Relaxed structures from a DFT study of these cases:
- the reaction C6H11* + H2 → C6H12 + H* at a full inhibitor layer of 3-hexyne (bound by hexyne + H* → C6H11*; 2.7 per nm²) on amorphous TiO2 with 4.1 OH per nm²
- the reaction C6H11O* + H2 → C6H12O + H* at a full inhibitor layer of 3-hexyne (bound by hexyne + H* → C6H11*; 2.7 per nm²) on amorphous TiO2 with 4.1 OH per nm²
- H2 adsorbed on a full inhibitor layer of 3-hexyne (bound by hexyne + H* → C6H11*; 2.7 per nm²) on amorphous TiO2 with 4.1 OH per nm²

They can include metastable forms and reference structures, such as a clean host or a free molecule. Learned potentials proposed many of the starting structures, and made any amorphous part.

A slab (C18H36O74Ti36), relaxed in r2SCAN+rVV10 with the first 47 atoms held:
164
Lattice="13 0 0 -6.5 11.2583 0 0 0 30" pbc="T T F"
O 7.145 3.862 6
O -3.152 5.491 6.403
O 4.19 3.112 6.476
O 3.922 0.177 6.751
Ti 8.773 4.061 6.781
O -2.293 8.465 6.923
O 9.6 2.466 7.042
Ti 5.65 3.967 7.07
Ti -2.344 6.75 7.475
Ti 3.905 1.723 7.724
O 5.365 5.664 7.66
Ti -2.189 10.043 7.885
O -0.652 6.258 7.987
Ti 9.406 1.253 8.396
O 8.118 4.448 8.43
O 4.618 8.38 8.356
O 4.009 11.092 8.418
O 5.609 2.754 8.466
O 7.615 0.843 8.588
O 2.293 1.978 8.579
O -0.467 9.516 8.633
O -3.709 9.711 8.83
Ti 5.281 6.845 9.042
O 4.681 0.531 9.054
O -3.212 6.684 9.059
O 7.301 7.459 9.077
O 1.489 4.777 9.332
O 6.505 10.214 9.357
Ti 4.756 9.804 9.48
Ti 6.247 1.338 9.596
Ti 8.244 5.801 9.605
Ti 0.101 5.889 9.558
Ti -5.105 9.102 9.731
O 9.809 2.031 9.945
O 3.756 6.204 9.909
Ti 1.299 1.832 10.098
Ti 0.307 9.35 10.187
O 2.165 9.78 10.227
O -0.526 1.768 10.281
O 6.402 5.481 10.282
O 0.693 7.411 10.531
Ti 2.87 4.807 10.566
O -1.097 5.112 10.661
O 4.293 3.589 10.766
O 5.373 8.192 10.752
O -0.17 11.157 10.923
O 1.778 0.325 10.963
O 6.785 2.574 11.1
Ti 10.988 1.416 11.195
O 8.897 5.047 11.161
O 1.802 3.082 11.342
O -1.38 8.983 11.262
O 4.383 10.726 11.261
Ti 5.8 4.259 11.447
O -4.388 8.759 11.435
Ti -2.453 4.952 11.833
Ti 2.671 10.134 11.958
O 10.682 3.05 12.142
O 1.946 5.515 12.099
O 8.788 0.73 12.191
O 4.655 5.611 12.314
Ti 1.527 7.303 12.282
O 3.128 8.154 12.319
Ti -2.825 8.574 12.322
Ti 5.077 7.529 12.378
O 0.938 9.361 12.438
O -2.422 6.764 12.521
Ti -0.744 10.431 12.617
Ti 2.156 0.083 12.732
Ti 7.481 1.86 12.711
O -2.69 10.606 12.732
O 6.795 6.971 12.999
O 11.905 1.18 13.09
Ti 1.846 3.396 13.217
O 6.224 3.914 13.36
O 6.266 0.739 13.471
O 5.501 8.995 13.468
O 2.188 1.649 13.58
O -5.554 10.356 13.665
O -2.192 4.749 13.773
Ti -1.505 2.979 13.873
O 0.545 6.917 13.867
O -1.159 9.13 13.936
O 0.233 3.612 13.973
H 0.277 5.992 13.984
Ti 7.331 8.35 14.015
O 3.504 10.454 14.034
Ti 5.446 10.828 13.984
Ti 4.696 5.025 14.135
O -3.764 8.163 14.055
O 8.311 2.677 14.155
O 3.193 4.05 14.252
Ti -2.889 6.436 14.431
O 4.215 6.778 14.506
H 7.152 0.398 14.886
Ti 7.394 4.263 15.049
O 8.597 5.583 15.031
Ti -0.353 8.273 15.285
O 10.639 2.425 15.351
H -3.112 10.123 15.408
O 7.892 0.354 15.527
O -1.558 6.814 15.52
O 1.408 8.876 15.506
O 5.845 5.11 15.609
O 12.311 0.008 15.659
O 6.761 8.002 15.688
Ti 2.769 10.001 15.653
H 1.222 1.603 15.77
Ti 8.95 1.918 15.905
H 3.701 1.231 15.995
Ti 5.052 7.418 16.018
H 5.215 0.37 16.27
O 4.048 8.882 16.35
O 7.87 3.25 16.511
C -3.05 10.383 16.47
C 4.18 0.463 16.605
H -0.557 3.171 16.691
O -1.056 9.108 16.74
C -0.1 0.337 16.836
C 0.849 1.502 16.791
H -4.074 10.454 16.84
O 9.802 0.27 16.902
H 1.067 3.606 17.221
C -2.34 9.262 17.166
C 0.293 2.839 17.285
H 1.712 1.246 17.411
H 4.786 6.664 17.532
H 4.199 0.804 17.643
H 8.26 6.503 17.575
H 10.499 2.524 17.664
H 5.429 10.055 17.842
H 0.423 10.797 17.776
C 6.125 10.881 17.937
H -4.889 8.969 18.031
C 9.457 0.766 18.11
C -2.821 8.419 18.09
C 9.772 2.066 18.337
H -0.03 2.774 18.326
H -2.124 7.667 18.456
C 8.268 6.896 18.594
C -4.216 8.336 18.615
C 0.673 11.15 18.775
H 6.783 0.906 18.882
H 2.575 10.111 18.881
H 8.563 3.632 19.045
H 7.25 6.831 18.985
C 2.184 11.125 19.022
H 8.907 6.248 19.201
H -5.202 11.051 19.261
C -6.295 11.161 19.29
H -2.055 4.311 19.422
C 9.285 2.916 19.459
H 0.16 10.504 19.488
H 0.025 0.945 19.575
H -4.252 8.707 19.648
H 8.899 0.149 20.055
C 10.418 3.68 20.141
H 6.296 9.19 20.092
H 8.735 2.314 20.186
C 6.126 10.236 20.354
H 5.046 10.381 20.444
H 11.146 2.995 20.581
H 10.034 4.323 20.934
H 6.574 10.42 21.331

A molecule (C6H12O), relaxed in r2SCAN+rVV10:
19
C6H12O
O 1.056 -1.493 0.349
H -1.152 0.976 -0.035
C -1.738 0.344 -2.529
C -0.655 -0.377 -1.734
C -0.549 0.124 -0.322
C 0.247 -0.418 0.605
C 0.391 0.049 2.013
C 1.799 0.558 2.325
H -2.713 0.213 -2.057
H -1.803 -0.033 -3.55
H -1.532 1.414 -2.576
H 0.304 -0.261 -2.258
H -0.872 -1.455 -1.742
H -0.347 0.831 2.194
H 0.153 -0.786 2.682
H 2.54 -0.222 2.152
H 1.874 0.875 3.366
H 2.05 1.409 1.69
H 0.949 -1.749 -0.573

A slab (C18H36O74Ti36), relaxed in r2SCAN+rVV10 with the first 47 atoms held:
164
Lattice="13 0 0 -6.5 11.2583 0 0 0 30" pbc="T T F"
O 7.145 3.862 6
O -3.152 5.491 6.403
O 4.19 3.112 6.476
O 3.922 0.177 6.751
Ti 8.773 4.061 6.781
O -2.293 8.465 6.923
O 9.6 2.466 7.042
Ti 5.65 3.967 7.069
Ti -2.344 6.75 7.476
Ti 3.905 1.723 7.724
O 5.365 5.664 7.66
Ti -2.189 10.043 7.885
O -0.652 6.258 7.987
Ti 9.406 1.253 8.396
O 8.118 4.448 8.43
O 4.618 8.38 8.356
O 4.009 11.092 8.418
O 5.609 2.754 8.466
O 7.615 0.843 8.588
O 2.293 1.978 8.579
O -0.467 9.516 8.633
O -3.709 9.711 8.83
Ti 5.281 6.845 9.042
O 4.681 0.531 9.054
O -3.212 6.684 9.059
O 7.301 7.459 9.077
O 1.489 4.777 9.332
O 6.505 10.214 9.358
Ti 4.756 9.804 9.48
Ti 6.247 1.338 9.596
Ti 8.244 5.801 9.605
Ti 0.102 5.889 9.558
Ti -5.104 9.102 9.731
O 9.808 2.031 9.945
O 3.756 6.204 9.909
Ti 1.299 1.832 10.098
Ti 0.307 9.35 10.187
O 2.165 9.78 10.227
O -0.526 1.768 10.281
O 6.402 5.481 10.282
O 0.693 7.411 10.531
Ti 2.87 4.807 10.566
O -1.097 5.112 10.661
O 4.293 3.589 10.766
O 5.373 8.192 10.752
O -0.17 11.157 10.923
O 1.778 0.325 10.963
O 6.785 2.574 11.099
Ti 10.988 1.416 11.195
O 8.897 5.047 11.16
O 1.803 3.082 11.343
O -1.381 8.983 11.261
O 4.383 10.726 11.261
Ti 5.8 4.259 11.448
O -4.387 8.761 11.435
Ti -2.454 4.952 11.833
Ti 2.671 10.134 11.959
O 10.682 3.049 12.142
O 1.946 5.515 12.098
O 8.787 0.729 12.191
O 4.655 5.611 12.317
Ti 1.527 7.302 12.283
O 3.128 8.153 12.32
Ti -2.824 8.574 12.323
Ti 5.075 7.529 12.376
O 0.937 9.361 12.438
O -2.424 6.764 12.52
Ti -0.744 10.431 12.615
Ti 2.154 0.08 12.731
Ti 7.479 1.859 12.711
O -2.69 10.608 12.732
O 6.794 6.97 12.999
O 11.904 1.179 13.091
Ti 1.845 3.392 13.217
O 6.225 3.912 13.36
O 6.266 0.738 13.472
O 5.497 8.992 13.471
O 2.184 1.645 13.581
O -5.557 10.353 13.664
O -2.194 4.749 13.773
Ti -1.506 2.979 13.873
O 0.544 6.915 13.866
O -1.163 9.126 13.931
O 0.232 3.612 13.973
H 0.277 5.989 13.983
Ti 7.329 8.348 14.017
O 3.502 10.455 14.035
Ti 5.445 10.827 13.984
Ti 4.696 5.022 14.138
O -3.765 8.163 14.056
O 8.311 2.675 14.154
O 3.193 4.045 14.251
Ti -2.891 6.435 14.43
O 4.209 6.772 14.516
H 7.15 0.397 14.889
Ti 7.394 4.261 15.048
O 8.596 5.582 15.03
Ti -0.356 8.272 15.281
O 10.64 2.426 15.352
H -3.104 10.129 15.405
O 7.89 0.354 15.53
O -1.56 6.812 15.52
O 1.405 8.877 15.5
O 5.845 5.101 15.611
O 12.311 0.005 15.659
O 6.757 8 15.689
Ti 2.765 10.002 15.652
H 1.227 1.595 15.777
Ti 8.951 1.917 15.905
H 3.706 1.235 16.001
Ti 5.048 7.42 16.023
H 5.218 0.374 16.289
O 4.042 8.884 16.354
O 7.872 3.249 16.511
C -3.048 10.386 16.469
C 4.18 0.465 16.613
H -0.554 3.165 16.696
O -1.056 9.108 16.736
C -0.103 0.331 16.838
C 0.85 1.493 16.797
H -4.075 10.453 16.834
O 9.803 0.273 16.901
H 1.07 3.597 17.23
C -2.34 9.264 17.164
C 0.294 2.831 17.292
H 1.71 1.235 17.42
H 8.257 6.52 17.547
H 4.791 6.665 17.538
H 4.187 0.804 17.652
H 10.493 2.53 17.665
H 5.415 10.054 17.839
H 0.445 10.758 17.775
C 6.116 10.876 17.938
H -4.886 8.979 18.04
C 9.461 0.765 18.111
C -2.819 8.42 18.087
C 9.77 2.067 18.338
H -0.031 2.765 18.331
H -2.122 7.668 18.452
C 8.265 6.897 18.572
C -4.214 8.336 18.613
C 0.688 11.118 18.774
H 6.781 0.868 18.877
H 2.605 10.109 18.888
H 8.561 3.634 19.044
H 7.246 6.83 18.96
C 2.198 11.118 19.025
H 8.901 6.239 19.169
H -5.217 11.068 19.266
C -6.312 11.153 19.294
H -2.053 4.301 19.433
C 9.279 2.916 19.46
H 0.184 10.466 19.488
H -0.014 0.93 19.591
H -4.246 8.69 19.652
H 8.907 0.149 20.057
C 10.411 3.675 20.149
H 6.321 9.166 20.077
H 8.723 2.314 20.183
C 6.127 10.206 20.348
H 5.045 10.327 20.438
H 11.131 2.988 20.598
H 10.024 4.324 20.936
H 6.57 10.39 21.328

A slab (C24H48O75Ti36), relaxed in r2SCAN+rVV10 with the first 47 atoms held:
183
Lattice="13 0 0 -6.5 11.2583 0 0 0 30" pbc="T T F"
O 7.145 3.862 6
O -3.152 5.491 6.403
O 4.19 3.112 6.476
O 3.922 0.177 6.751
Ti 8.773 4.061 6.781
O -2.293 8.465 6.923
O 9.6 2.466 7.042
Ti 5.65 3.967 7.07
Ti -2.344 6.75 7.475
Ti 3.905 1.723 7.724
O 5.365 5.664 7.66
Ti -2.189 10.043 7.885
O -0.652 6.258 7.987
Ti 9.406 1.253 8.396
O 8.118 4.448 8.43
O 4.618 8.38 8.356
O 4.009 11.092 8.418
O 5.609 2.754 8.466
O 7.615 0.843 8.588
O 2.293 1.978 8.579
O -0.467 9.516 8.633
O -3.709 9.711 8.83
Ti 5.281 6.845 9.042
O 4.681 0.531 9.054
O -3.212 6.684 9.059
O 7.301 7.459 9.077
O 1.489 4.777 9.332
O 6.505 10.214 9.357
Ti 4.756 9.804 9.48
Ti 6.247 1.338 9.596
Ti 8.244 5.801 9.605
Ti 0.101 5.889 9.558
Ti -5.105 9.102 9.731
O 9.809 2.031 9.945
O 3.756 6.204 9.909
Ti 1.299 1.832 10.098
Ti 0.307 9.35 10.187
O 2.165 9.78 10.227
O -0.526 1.768 10.281
O 6.402 5.481 10.282
O 0.693 7.411 10.531
Ti 2.87 4.807 10.566
O -1.097 5.112 10.661
O 4.293 3.589 10.766
O 5.373 8.192 10.752
O -0.17 11.157 10.923
O 1.778 0.325 10.963
O 6.784 2.574 11.071
Ti 10.989 1.42 11.198
O 8.901 5.043 11.158
O 1.801 3.084 11.339
O -1.378 8.979 11.261
O 4.383 10.724 11.271
Ti 5.804 4.262 11.445
O -4.383 8.758 11.427
Ti -2.452 4.947 11.836
Ti 2.665 10.144 11.962
O 10.688 3.051 12.148
O 1.958 5.514 12.107
O 8.76 0.732 12.168
Ti 1.522 7.3 12.293
Ti -2.831 8.569 12.323
O 4.691 5.608 12.361
Ti 5.085 7.527 12.38
O 3.128 8.143 12.356
O 0.936 9.364 12.441
O -2.43 6.76 12.526
Ti -0.749 10.426 12.597
Ti 2.144 0.067 12.727
Ti 7.451 1.868 12.692
O -2.694 10.602 12.708
O 6.809 7.004 12.994
O 11.894 1.181 13.094
Ti 1.855 3.392 13.209
O 6.313 3.884 13.314
O 6.233 0.757 13.444
O 5.452 8.967 13.543
O 2.175 1.638 13.565
O -5.587 10.341 13.641
O -2.205 4.747 13.784
Ti -1.488 2.983 13.884
O 0.533 6.931 13.873
O -1.165 9.118 13.923
O 0.245 3.625 13.969
H 0.291 6.001 14.007
O 3.457 10.489 14.037
Ti 5.413 10.824 13.99
O -3.767 8.177 14.055
Ti 7.321 8.358 14.052
O 8.352 2.614 14.157
O 3.226 4.016 14.234
Ti 4.741 4.97 14.183
Ti -2.914 6.436 14.427
O 4.287 6.697 14.646
H 7.119 0.414 14.843
Ti 7.457 4.182 15.044
O 8.549 5.597 14.994
H -2.56 10.69 15.057
Ti -0.418 8.295 15.317
O 10.706 2.43 15.386
O 7.834 0.357 15.509
O -1.6 6.82 15.544
O 12.328 0.026 15.646
O 5.861 4.766 15.647
O 1.347 8.861 15.573
Ti 2.674 10.047 15.649
H 1.242 1.638 15.702
O 6.76 8.001 15.725
Ti 9.002 1.887 15.869
H 4.09 1.735 15.993
Ti 5.014 7.547 16.1
C -2.814 10.864 16.104
H -3.897 10.984 16.15
O 4.001 9.009 16.358
H 5.48 0.767 16.503
C 4.396 0.87 16.587
O 8.059 3.216 16.552
C 0.907 1.522 16.734
H -0.51 3.193 16.745
O -1.174 9.218 16.701
C -0.03 0.346 16.799
O 9.695 0.299 16.92
C -2.458 9.636 16.883
H 1.159 3.622 17.124
H 1.795 1.262 17.317
C 0.388 2.861 17.264
H 2.32 7.242 17.251
H 8.569 6.456 17.387
H 4.167 1.074 17.636
O 4.764 6.631 17.642
C -3.32 8.998 17.685
H -4.322 9.417 17.726
H 5.544 10.051 17.826
H 0.517 10.854 17.86
C 6.252 10.87 17.898
H 10.863 2.206 18.003
H 5.295 3.943 18.043
H 0.478 5.737 18.046
C 2.452 6.53 18.064
H -2.172 7.264 18.15
C 9.65 0.546 18.271
H 0.163 2.809 18.332
H 3.641 3.387 18.295
C 3.708 6.156 18.357
C 8.721 6.813 18.407
C -3.084 7.763 18.488
C 10.278 1.641 18.724
H 7.8 7.321 18.707
H 2.626 9.812 18.736
C 4.509 3.827 18.79
C 1.204 6.12 18.776
H 0.303 8.096 18.832
C 0.835 11.03 18.888
H 8.854 5.948 19.056
C 2.343 10.824 19.058
H -5.024 11.092 19.145
H 7.054 0.792 19.157
C -6.117 11.138 19.229
C 4.139 5.178 19.406
H 10.462 4.248 19.531
H 1.398 5.295 19.466
C 0.56 7.29 19.525
H -2.918 8.033 19.541
H 0.278 10.34 19.523
H 0.16 0.904 19.552
H 4.857 3.128 19.554
H 8.797 3.723 19.761
H 5.008 5.6 19.921
H -2.52 10.578 19.861
H -0.36 6.983 20.028
H 6.64 9.129 20.004
C 10.265 2.168 20.119
H 3.349 5.055 20.148
H 2.617 10.899 20.112
C 9.811 3.628 20.152
H 1.247 7.694 20.273
C 6.406 10.157 20.292
H 5.322 10.225 20.42
H 11.276 2.101 20.542
H -2.462 10.837 20.558
H 9.62 1.564 20.759
H 9.832 4.027 21.168
H 6.876 10.354 21.256

A slab (C24H48O75Ti36), relaxed in r2SCAN+rVV10 with the first 47 atoms held:
183
Lattice="13 0 0 -6.5 11.2583 0 0 0 30" pbc="T T F"
O 7.145 3.862 6
O -3.152 5.491 6.403
O 4.19 3.112 6.476
O 3.922 0.177 6.751
Ti 8.773 4.061 6.781
O -2.293 8.465 6.923
O 9.6 2.466 7.042
Ti 5.65 3.967 7.07
Ti -2.344 6.75 7.475
Ti 3.905 1.723 7.724
O 5.365 5.664 7.66
Ti -2.189 10.043 7.885
O -0.652 6.258 7.987
Ti 9.406 1.253 8.396
O 8.118 4.448 8.43
O 4.618 8.38 8.356
O 4.009 11.092 8.418
O 5.609 2.754 8.466
O 7.615 0.843 8.588
O 2.293 1.978 8.579
O -0.467 9.516 8.633
O -3.709 9.711 8.83
Ti 5.281 6.845 9.042
O 4.681 0.531 9.054
O -3.212 6.684 9.059
O 7.301 7.459 9.077
O 1.489 4.777 9.332
O 6.505 10.214 9.357
Ti 4.756 9.804 9.48
Ti 6.247 1.338 9.596
Ti 8.244 5.801 9.605
Ti 0.101 5.889 9.558
Ti -5.105 9.102 9.731
O 9.809 2.031 9.945
O 3.756 6.204 9.909
Ti 1.299 1.832 10.098
Ti 0.307 9.35 10.187
O 2.165 9.78 10.227
O -0.526 1.768 10.281
O 6.402 5.481 10.282
O 0.693 7.411 10.531
Ti 2.87 4.807 10.566
O -1.097 5.112 10.661
O 4.293 3.589 10.766
O 5.373 8.192 10.752
O -0.17 11.157 10.923
O 1.778 0.325 10.963
O 6.787 2.573 11.08
Ti 10.988 1.417 11.195
O 8.897 5.045 11.16
O 1.804 3.082 11.342
O -1.379 8.986 11.273
O 4.385 10.723 11.265
Ti 5.804 4.256 11.442
O -4.385 8.765 11.432
Ti -2.454 4.952 11.832
Ti 2.666 10.149 11.96
O 10.688 3.05 12.138
O 1.956 5.516 12.102
O 8.776 0.737 12.172
O 4.677 5.612 12.339
Ti 1.532 7.303 12.284
O 3.133 8.149 12.339
Ti -2.832 8.574 12.329
Ti 5.081 7.529 12.378
O 0.939 9.362 12.443
O -2.427 6.765 12.521
Ti -0.745 10.428 12.615
Ti 2.145 0.066 12.73
Ti 7.468 1.872 12.705
O -2.694 10.604 12.743
O 6.802 6.981 13.004
O 11.908 1.18 13.087
Ti 1.853 3.386 13.213
O 6.271 3.886 13.323
O 6.265 0.745 13.465
O 5.474 8.974 13.516
O 2.169 1.634 13.575
O -5.57 10.338 13.661
O -2.199 4.747 13.771
Ti -1.492 2.983 13.868
O 0.551 6.915 13.871
O -1.158 9.134 13.949
O 0.242 3.625 13.966
H 0.292 5.987 13.989
O 3.484 10.486 14.019
Ti 5.437 10.825 13.983
O -3.768 8.168 14.061
Ti 7.316 8.339 14.053
O 8.342 2.647 14.156
O 3.215 4.018 14.241
Ti 4.719 4.992 14.156
Ti -2.895 6.436 14.428
O 4.238 6.73 14.59
H 7.144 0.425 14.893
Ti 7.436 4.224 15.03
O 8.585 5.599 15.02
Ti -0.359 8.261 15.287
O 10.676 2.433 15.357
H -3.117 10.107 15.428
O 7.873 0.371 15.545
O -1.557 6.801 15.519
O 1.398 8.88 15.508
O 12.316 0.023 15.65
O 5.858 4.922 15.614
Ti 2.73 10.041 15.635
H 1.276 1.564 15.747
O 6.744 7.974 15.721
Ti 8.987 1.917 15.908
H 3.739 1.209 16.023
Ti 5.003 7.469 16.085
H 5.242 0.322 16.273
O 4.03 8.967 16.332
O 7.944 3.253 16.523
C -3.039 10.363 16.491
C 4.214 0.429 16.622
H -0.475 3.185 16.661
C -0.081 0.343 16.822
C 0.897 1.484 16.768
O -1.052 9.075 16.766
O 9.797 0.283 16.905
H -4.058 10.447 16.872
H 1.17 3.592 17.145
C 0.38 2.844 17.244
C -2.343 9.225 17.174
H 2.278 7.312 17.273
H 1.752 1.214 17.394
H 8.235 6.449 17.524
O 4.686 6.586 17.641
H 4.252 0.766 17.661
H 10.581 2.504 17.662
H 5.416 10.091 17.842
H 0.419 10.843 17.817
C 6.135 10.899 17.928
H 3.725 3.334 17.968
H 5.364 3.985 17.97
H 0.341 5.886 17.956
C 2.367 6.536 18.031
H -4.916 8.916 17.986
C 9.491 0.783 18.125
C -2.848 8.36 18.066
H 0.079 2.81 18.293
C 3.606 6.092 18.304
C 9.86 2.068 18.353
H -2.165 7.59 18.42
C 8.229 6.841 18.543
C 4.503 3.766 18.603
C -4.251 8.28 18.574
C 1.096 6.143 18.712
C 0.688 11.227 18.801
H 6.828 0.998 18.871
H 7.205 6.779 18.918
H 2.561 10.137 18.901
H 0.344 8.164 18.976
C 2.199 11.163 19.041
H 8.637 3.615 19.081
H 8.859 6.191 19.158
H -5.179 11.001 19.239
H 4.795 3.016 19.341
H -1.987 4.391 19.272
C 3.992 5.035 19.291
H 1.233 5.244 19.316
C -6.264 11.165 19.274
H 0.11 0.96 19.548
C 9.411 2.942 19.473
H 0.162 10.626 19.544
C 0.545 7.278 19.582
H -4.297 8.647 19.609
H 3.145 4.804 19.937
H 4.783 5.445 19.929
H -2.556 10.531 19.92
H 8.925 0.185 20.072
C 10.555 3.775 20.05
H -0.391 6.988 20.066
H 6.238 9.224 20.097
H 8.932 2.35 20.257
H 1.264 7.549 20.358
C 6.121 10.28 20.351
H 5.05 10.479 20.449
H -1.666 3.136 20.472
H -2.685 10.983 20.499
H 10.197 4.441 20.837
H 6.587 10.449 21.323

A slab (C24H46O75Ti36), relaxed in r2SCAN+rVV10 with the first 47 atoms held:
181
Lattice="13 0 0 -6.5 11.2583 0 0 0 30" pbc="T T F"
O 7.145 3.862 6
O -3.152 5.491 6.403
O 4.19 3.112 6.476
O 3.922 0.177 6.751
Ti 8.773 4.061 6.781
O -2.293 8.465 6.923
O 9.6 2.466 7.042
Ti 5.65 3.967 7.07
Ti -2.344 6.75 7.475
Ti 3.905 1.723 7.724
O 5.365 5.664 7.66
Ti -2.189 10.043 7.885
O -0.652 6.258 7.987
Ti 9.406 1.253 8.396
O 8.118 4.448 8.43
O 4.618 8.38 8.356
O 4.009 11.092 8.418
O 5.609 2.754 8.466
O 7.615 0.843 8.588
O 2.293 1.978 8.579
O -0.467 9.516 8.633
O -3.709 9.711 8.83
Ti 5.281 6.845 9.042
O 4.681 0.531 9.054
O -3.212 6.684 9.059
O 7.301 7.459 9.077
O 1.489 4.777 9.332
O 6.505 10.214 9.357
Ti 4.756 9.804 9.48
Ti 6.247 1.338 9.596
Ti 8.244 5.801 9.605
Ti 0.101 5.889 9.558
Ti -5.105 9.102 9.731
O 9.809 2.031 9.945
O 3.756 6.204 9.909
Ti 1.299 1.832 10.098
Ti 0.307 9.35 10.187
O 2.165 9.78 10.227
O -0.526 1.768 10.281
O 6.402 5.481 10.282
O 0.693 7.411 10.531
Ti 2.87 4.807 10.566
O -1.097 5.112 10.661
O 4.293 3.589 10.766
O 5.373 8.192 10.752
O -0.17 11.157 10.923
O 1.778 0.325 10.963
O 6.787 2.573 11.08
Ti 10.988 1.416 11.194
O 8.896 5.045 11.16
O 1.804 3.082 11.342
O -1.38 8.986 11.272
O 4.385 10.722 11.266
Ti 5.804 4.256 11.442
O -4.385 8.766 11.432
Ti -2.454 4.952 11.832
Ti 2.665 10.148 11.96
O 10.688 3.05 12.138
O 1.956 5.516 12.102
O 8.777 0.738 12.171
O 4.677 5.613 12.339
Ti 1.532 7.303 12.284
O 3.133 8.149 12.339
Ti -2.832 8.574 12.328
Ti 5.081 7.529 12.377
O 0.938 9.361 12.442
O -2.427 6.765 12.521
Ti -0.746 10.428 12.615
Ti 2.145 0.066 12.73
Ti 7.468 1.871 12.704
O -2.694 10.605 12.742
O 6.802 6.983 13.003
O 11.908 1.179 13.087
Ti 1.852 3.386 13.213
O 6.271 3.886 13.323
O 6.265 0.745 13.465
O 5.473 8.975 13.517
O 2.17 1.634 13.576
O -5.571 10.339 13.661
O -2.201 4.746 13.771
Ti -1.493 2.982 13.868
O 0.552 6.915 13.871
O -1.159 9.133 13.947
O 0.241 3.624 13.966
H 0.294 5.987 13.99
O 3.482 10.487 14.02
Ti 5.435 10.825 13.983
O -3.768 8.168 14.061
Ti 7.317 8.34 14.052
O 8.342 2.646 14.155
O 3.213 4.019 14.243
Ti 4.717 4.992 14.157
Ti -2.895 6.436 14.428
O 4.239 6.73 14.592
H 7.143 0.426 14.891
Ti 7.435 4.224 15.028
O 8.583 5.6 15.018
Ti -0.359 8.261 15.285
O 10.676 2.43 15.356
H -3.104 10.111 15.421
O 7.871 0.373 15.545
O -1.557 6.8 15.518
O 1.398 8.881 15.507
O 5.857 4.919 15.615
Ti 2.729 10.044 15.637
O 12.313 0.019 15.652
H 1.275 1.556 15.749
O 6.745 7.976 15.72
Ti 8.986 1.917 15.907
H 3.732 1.212 16.039
Ti 5.004 7.473 16.084
H 5.236 0.33 16.297
O 4.03 8.971 16.333
O 7.943 3.252 16.522
C -3.041 10.36 16.487
C 4.204 0.429 16.636
H -0.473 3.183 16.657
C -0.086 0.34 16.824
C 0.895 1.479 16.769
O -1.053 9.074 16.763
O 9.789 0.284 16.913
H -4.065 10.437 16.856
H 1.171 3.587 17.144
C 0.379 2.841 17.242
C -2.345 9.223 17.171
H 2.28 7.311 17.267
H 1.747 1.209 17.397
H 8.224 6.465 17.504
O 4.688 6.591 17.64
H 4.23 0.756 17.679
H 10.58 2.506 17.651
H 5.411 10.088 17.841
H 0.412 10.851 17.809
H 0.343 5.888 17.947
C 6.129 10.895 17.929
H 3.777 3.342 17.956
H 5.406 4.015 17.992
C 2.369 6.535 18.025
H -4.914 8.925 18.003
C 9.482 0.796 18.128
C -2.847 8.359 18.065
C 9.86 2.079 18.349
H 0.076 2.809 18.29
C 3.608 6.095 18.301
H -2.163 7.591 18.418
C 8.226 6.841 18.528
C 4.537 3.782 18.608
C -4.248 8.277 18.578
C 1.096 6.142 18.705
H 6.815 1.03 18.829
C 0.669 11.255 18.787
H 7.203 6.776 18.908
H 2.537 10.161 18.926
H 0.351 8.165 18.972
C 2.178 11.19 19.047
H 8.62 3.617 19.068
H 8.856 6.18 19.129
H -2.013 4.44 19.194
H -5.19 11.013 19.248
H 4.825 3.033 19.349
C 3.996 5.041 19.291
H 1.232 5.242 19.308
C -6.278 11.163 19.279
C 9.416 2.968 19.459
H 0.13 10.673 19.536
H 0.08 0.954 19.559
C 0.546 7.276 19.576
H -4.286 8.627 19.619
H 3.142 4.794 19.924
H 4.771 5.461 19.943
C 10.552 3.837 19.995
H 8.892 0.225 20.077
H -0.393 6.988 20.056
H 6.258 9.211 20.093
H 8.964 2.384 20.265
C 6.112 10.263 20.347
H -1.65 3.224 20.422
H 1.263 7.543 20.356
H 5.036 10.436 20.428
H 10.194 4.518 20.768
H 6.559 10.442 21.326
